Relaxed crystal structures

Mn3FeCo2As3 (Amm2), relaxed in r2SCAN:
{"group": "Amm2", "cell": {"a": 3.573, "b": 10.607, "c": 6.281}, "sites": [["Fe", "2a", 0, 0, 0.262], ["Co", "4d", 0, 0.1266, 0.8895], ["Mn", "2b", 0.5, 0, 0.5908], ["Mn", "4e", 0.5, 0.3009, 0.732], ["As", "4d", 0, 0.3295, 0.0257], ["As", "2b", 0.5, 0, 0.9955]]}

Mn2CoAs2 (P21/m), relaxed in r2SCAN:
{"group": "P2_1/m", "cell": {"a": 6.191, "b": 3.733, "c": 6.773, "beta": 96.81}, "sites": [["Mn", "2e", 0.0237, 0.25, 0.6839], ["Mn", "2e", 0.5201, 0.25, 0.755], ["Co", "2e", 0.1351, 0.25, 0.0762], ["As", "2e", 0.7492, 0.25, 0.0996], ["As", "2e", 0.2622, 0.25, 0.414]]}

Mn5Co3As4 (Pm), relaxed in r2SCAN:
{"group": "Pm", "cell": {"a": 6.415, "b": 3.713, "c": 7.042, "beta": 91.92}, "sites": [["Mn", "1a", 0.027, 0, 0.6745], ["Mn", "1b", 0.4767, 0.5, 0.1868], ["Mn", "1b", 0.967, 0.5, 0.3319], ["Mn", "1a", 0.5364, 0, 0.8147], ["Mn", "1a", 0.1323, 0, 0.0622], ["Co", "1b", 0.3775, 0.5, 0.5607], ["Co", "1b", 0.8758, 0.5, 0.9455], ["Co", "1a", 0.6421, 0, 0.439], ["As", "1a", 0.7482, 0, 0.1261], ["As", "1b", 0.7436, 0.5, 0.6258], ["As", "1b", 0.2528, 0.5, 0.8664], ["As", "1a", 0.2665, 0, 0.3877]]}

Mn3Co2NiAs3 (Amm2), relaxed in r2SCAN:
{"group": "Amm2", "cell": {"a": 3.656, "b": 10.646, "c": 6.17}, "sites": [["Ni", "2a", 0, 0, 0.262], ["Co", "4d", 0, 0.1278, 0.883], ["Mn", "2b", 0.5, 0, 0.592], ["Mn", "4e", 0.5, 0.2955, 0.7177], ["As", "4d", 0, 0.3322, 0.0125], ["As", "2b", 0.5, 0, 0.9999]]}
